Relaxed crystal structures

TlBS2 (R-3m), relaxed in r2SCAN:
{"group": "R-3m", "cell": {"a": 10.01, "c": 17.75}, "sites": [["Tl", "18h", 0.1338, 0.8662, 0.0919], ["B", "18h", 0.1022, 0.8978, 0.2959], ["S", "18h", 0.1062, 0.8938, 0.7375], ["S", "18h", 0.1256, 0.8744, 0.4056]]}

Tl3BS3 (P21/m), relaxed in r2SCAN:
{"group": "P2_1/m", "cell": {"a": 5.581, "b": 9.807, "c": 6.716, "beta": 97.71}, "sites": [["Tl", "2e", 0.1675, 0.25, 0.0168], ["Tl", "4f", 0.2772, 0.5517, 0.6728], ["B", "2e", 0.6102, 0.25, 0.7393], ["S", "2e", 0.3252, 0.25, 0.5713], ["S", "4f", 0.2497, 0.5881, 0.178]]}

TlBS3 (P21/c), relaxed in r2SCAN:
{"group": "P2_1/c", "cell": {"a": 6.954, "b": 11.937, "c": 5.796, "beta": 113.43}, "sites": [["Tl", "4e", 0.2485, 0.087, 0.2737], ["B", "4e", 0.1997, 0.7298, 0.1416], ["S", "4e", 0.0347, 0.6967, 0.7973], ["S", "4e", 0.31, 0.5962, 0.3299], ["S", "4e", 0.4441, 0.6816, 0.6694]]}

CsLi2BS3 (Pnma), relaxed in r2SCAN:
{"group": "Pnma", "cell": {"a": 10.023, "b": 8.005, "c": 8.074}, "sites": [["Cs", "4c", 0.0053, 0.25, 0.0578], ["Li", "8d", 0.1319, 0.038, 0.5356], ["B", "4c", 0.3316, 0.25, 0.846], ["S", "4c", 0.4596, 0.25, 0.0106], ["S", "8d", 0.23, 0.549, 0.2749]]}

Ba3B2S6 (C2/c), relaxed in r2SCAN:
{"group": "C2/c", "cell": {"a": 10.822, "b": 6.865, "c": 16.178, "beta": 100.8}, "sites": [["Ba", "4e", 0, 0.0144, 0.25], ["Ba", "8f", 0.1632, 0.4891, 0.5873], ["B", "8f", 0.1383, 0.4027, 0.8648], ["S", "8f", 0.0776, 0.2133, 0.9273], ["S", "8f", 0.1116, 0.3433, 0.3909], ["S", "8f", 0.2189, 0.3196, 0.7823]]}
